Relaxed surfaces of Bi3Se2S2 (C2/m)

Miller indices refer to the conventional cell with roughly a = 15.9 Å, b = 4.2 Å, c = 7.4 Å, beta = 116.9°. A slab's termination, or an adsorbate's site, needn't be the most stable one. Unless it was free, the lattice is the bulk crystal's, which may come from another functional.

A (111) slab (9 Bi, 6 S and 6 Se atoms), relaxed in RPBE with the first 7 atoms held:
21
Lattice="8.2804 0 0 2.202 8.2474 0 0 0 23.1047" pbc="T T F"
Se 4.51 3.558 10.532
S 5.311 7.403 10.649
Bi 2.855 6.176 10.766
Bi 1.943 1.748 11.077
S 7.766 0.521 11.194
Se 8.567 4.366 11.312
Bi 5.958 5.283 12.573
Se 5.525 1.182 7.237
S 6.375 4.856 7.38
Bi 3.992 3.614 7.66
Bi 5.204 7.315 7.945
S 2.822 6.243 7.974
Se 1.502 1.812 8.157
Bi 7.12 2.562 8.899
Bi 6.296 0.753 13.457
Se 3.385 6.001 13.735
S 2.162 1.723 13.965
Bi 9.023 4.25 14.104
S 6.55 3.303 14.499
Se 7.424 6.611 14.697
Bi 0.534 0.124 15.107

A (111) slab (9 Bi, 6 S and 6 Se atoms), relaxed in RPBE with the first 13 atoms held:
21
Lattice="8.2804 0 0 2.202 8.2474 0 0 0 23.1047" pbc="T T F"
Se 5.525 1.182 5.987
S 6.375 4.856 6.13
Bi 3.992 3.614 6.41
S 2.822 6.243 6.724
Bi 5.204 7.315 6.695
Se 1.502 1.812 6.907
Bi 7.12 2.562 7.649
Se 4.51 3.558 9.282
S 5.311 7.403 9.399
Bi 2.855 6.176 9.516
Bi 1.943 1.748 9.827
S 7.766 0.521 9.944
Se 8.567 4.366 10.062
Bi 5.975 5.226 11.695
Bi 6.286 0.673 12.254
Se 3.36 5.983 12.549
S 2.173 1.703 12.753
Bi 9.128 4.174 12.833
S 6.622 3.187 13.37
Se 7.481 6.574 13.649
Bi 0.503 0.148 13.929

A (111) slab (9 Bi, 6 S and 6 Se atoms), relaxed in RPBE with the first 13 atoms held:
21
Lattice="8.2804 0 0 2.202 8.2474 0 0 0 23.1047" pbc="T T F"
Bi 0.534 0.124 6.747
Se 7.424 6.611 7.158
S 6.55 3.303 7.355
Bi 9.023 4.25 7.75
S 2.162 1.723 7.89
Se 3.385 6.001 8.119
Bi 6.296 0.753 8.397
Bi 5.958 5.283 9.282
Se 8.567 4.366 10.543
S 7.766 0.521 10.66
Bi 1.943 1.748 10.778
Bi 2.855 6.176 11.088
S 5.311 7.403 11.206
Se 4.357 3.545 11.387
Bi 7.083 2.51 12.936
Se 1.445 1.808 13.699
S 2.796 6.243 13.89
Bi 5.184 7.298 13.915
Bi 3.942 3.618 14.242
S 6.328 4.848 14.455
Se 5.495 1.17 14.627
